Relaxed structures: Fm-3m Ag(110) on P3121 AlAsO4(10-12)

6 cells of Ag(110) on 1 of AlAsO4(10-12), with [1-1-2] along [1-210]; the film is strained by −0.2% and −0.8% in the plane and +0.7% along its normal. The learned potential PET-MAD placed the film on the substrate, for up to three pairs of terminations. DFT then relaxed up to 6 Å on each side of the interface, with the rest of the substrate held and the rest of the film rigid, and the same atoms of each slab alone.

The interface (Ag48Al18As18O72), relaxed in r2SCAN+rVV10:
156
Lattice="4.9585 0 0 0 14.1191 0 0 0 46.08" pbc="T T F"
O 1.952 10.131 6.843
O 4.357 2.994 6.953
Al 1.204 10.624 8.298
As 3.777 3.529 8.361
O 1.302 12.415 8.4
O 2.121 3.3 8.632
O 4.474 10.21 8.591
O 4.05 5.206 8.685
As 0.341 13.622 9.082
O 1.412 0.66 9.733
O 2.016 9.915 9.733
Al 1.228 2.438 9.826
O 4.495 2.81 9.751
As 3.634 9.521 9.85
O 3.898 7.851 9.882
Al 3.548 6.181 9.965
O 4.324 12.903 10.282
O 1.872 5.862 10.404
O 1.779 2.931 11.431
O 4.163 10.066 11.355
O 4.462 5.811 11.765
As 1.164 6.375 11.818
Al 3.608 13.386 11.809
O 3.748 1.005 11.901
O 1.234 8.024 11.919
O 1.964 12.819 11.993
As 2.744 2.165 12.556
Al 0.2 9.298 12.551
O 1.958 5.67 13.112
O 4.48 12.693 13.164
O 3.716 3.352 13.258
Al 3.6 5.103 13.282
O 1.241 10.488 13.258
As 1.114 12.169 13.291
O 1.759 1.397 13.678
O 4.201 8.425 13.736
O 4.238 5.591 14.83
O 1.722 12.683 14.772
Al 1.12 1.886 15.226
O 1.236 3.636 15.25
As 3.593 8.939 15.217
O 2.001 8.415 15.344
O 3.72 10.62 15.25
O 4.437 1.319 15.396
As 0.252 4.8 15.958
Al 2.718 11.86 15.958
O 4.437 8.282 16.52
O 2.001 1.185 16.572
As 3.593 0.662 16.7
O 1.236 5.964 16.667
Al 1.12 7.715 16.69
O 3.72 13.1 16.666
O 4.238 4.009 17.086
O 1.722 11.037 17.145
O 4.201 1.176 18.18
O 1.759 8.204 18.239
Al 3.6 4.498 18.634
As 1.114 11.551 18.625
O 3.716 6.249 18.658
O 1.241 13.232 18.659
O 1.958 3.931 18.805
O 4.48 11.027 18.753
Al 0.239 0.353 19.367
As 2.731 7.412 19.367
O 1.958 10.894 19.928
O 4.48 3.798 19.981
O 1.241 1.593 20.075
As 1.114 3.274 20.108
O 3.716 8.576 20.075
Al 3.6 10.327 20.099
O 1.759 6.621 20.494
O 4.201 13.649 20.553
O 1.722 3.788 21.588
O 4.238 10.816 21.647
As 3.593 0.044 22.034
Al 1.12 7.11 22.043
O 3.72 1.725 22.067
O 4.393 6.535 22.136
O 1.236 8.861 22.066
O 2.001 13.639 22.161
Al 2.643 2.872 22.756
As 0.309 10.093 22.756
O 4.469 13.533 23.317
O 3.675 4.165 23.387
As 3.615 5.813 23.426
O 1.319 11.239 23.401
O 1.933 6.352 23.53
Al 1.164 12.991 23.587
O 1.513 2.087 23.827
O 4.362 9.329 23.936
O 4.315 6.349 24.844
O 1.843 13.391 25.113
Al 1.018 5.925 25.214
As 0.89 2.609 25.293
O 1.283 4.258 25.342
O 4.206 2.329 25.373
O 2.151 9.206 25.414
Al 3.777 9.886 25.496
O 3.794 11.585 25.775
As 2.625 12.682 26.501
O 1.649 1.907 26.594
O 1.536 6.838 26.557
O 4.715 8.958 26.704
Al 3.395 1.628 26.819
As 1.393 8.532 26.755
O 3.693 14.024 26.897
O 2.119 8.986 28.17
O 3.825 2.417 28.27
Ag 0.754 2.956 29.228
Ag 2.253 5.31 29.258
Ag 3.843 7.627 29.303
Ag 2.147 12.311 29.25
Ag 3.992 0.384 29.358
Ag 0.442 10.032 29.415
Ag 3.105 2.921 30.615
Ag 4.733 5.274 30.615
Ag 1.467 0.555 30.707
Ag 1.354 7.6 30.706
Ag 4.679 12.306 30.745
Ag 2.999 9.997 30.767
Ag 0.607 2.92 32.102
Ag 2.256 5.243 32.113
Ag 3.856 7.61 32.147
Ag 3.923 0.569 32.159
Ag 0.552 9.956 32.2
Ag 2.21 12.34 32.154
Ag 1.422 0.572 33.612
Ag 3.077 2.917 33.564
Ag 4.721 5.257 33.573
Ag 1.4 7.592 33.592
Ag 3.046 9.968 33.621
Ag 4.707 12.331 33.632
Ag 3.888 0.557 35.03
Ag 0.583 2.91 35.03
Ag 2.235 5.263 35.03
Ag 3.888 7.617 35.03
Ag 0.583 9.97 35.03
Ag 2.235 12.323 35.03
Ag 1.411 0.561 36.462
Ag 3.063 2.914 36.462
Ag 4.716 5.268 36.462
Ag 1.411 7.621 36.462
Ag 3.063 9.974 36.462
Ag 4.716 12.327 36.462
Ag 3.888 0.56 37.964
Ag 0.583 2.913 37.964
Ag 2.235 5.267 37.964
Ag 3.888 7.62 37.964
Ag 0.583 9.973 37.964
Ag 2.235 12.326 37.964
Ag 1.408 0.561 39.302
Ag 3.06 2.914 39.302
Ag 4.713 5.267 39.302
Ag 1.408 7.621 39.302
Ag 3.06 9.974 39.302
Ag 4.713 12.327 39.302

The strained slab of Fm-3m Ag(110) alone (Ag48), relaxed in r2SCAN+rVV10:
48
Lattice="4.9585 0 0 0 14.1191 0 0 0 23.04" pbc="T T F"
Ag 3.885 0.558 6.521
Ag 0.579 2.911 6.521
Ag 2.232 5.264 6.521
Ag 3.885 7.617 6.521
Ag 0.579 9.97 6.521
Ag 2.232 12.324 6.521
Ag 1.406 0.556 7.861
Ag 3.059 2.91 7.861
Ag 4.712 5.263 7.861
Ag 1.406 7.616 7.861
Ag 3.059 9.969 7.861
Ag 4.712 12.322 7.861
Ag 3.886 0.555 9.36
Ag 0.58 2.909 9.36
Ag 2.233 5.262 9.36
Ag 3.886 7.615 9.36
Ag 0.58 9.968 9.36
Ag 2.233 12.321 9.36
Ag 1.406 0.554 10.793
Ag 3.059 2.907 10.793
Ag 4.712 5.26 10.793
Ag 1.406 7.613 10.793
Ag 3.059 9.966 10.793
Ag 4.712 12.32 10.793
Ag 3.885 0.553 12.247
Ag 0.58 2.906 12.247
Ag 2.232 5.259 12.247
Ag 3.885 7.612 12.247
Ag 0.58 9.966 12.247
Ag 2.232 12.319 12.247
Ag 1.408 0.557 13.68
Ag 3.061 2.91 13.68
Ag 4.713 5.263 13.68
Ag 1.408 7.617 13.68
Ag 3.061 9.97 13.68
Ag 4.713 12.323 13.68
Ag 3.885 0.556 15.181
Ag 0.58 2.909 15.181
Ag 2.232 5.263 15.181
Ag 3.885 7.616 15.181
Ag 0.58 9.969 15.181
Ag 2.232 12.322 15.181
Ag 1.405 0.557 16.52
Ag 3.058 2.91 16.52
Ag 4.71 5.263 16.52
Ag 1.405 7.616 16.52
Ag 3.058 9.97 16.52
Ag 4.71 12.323 16.52
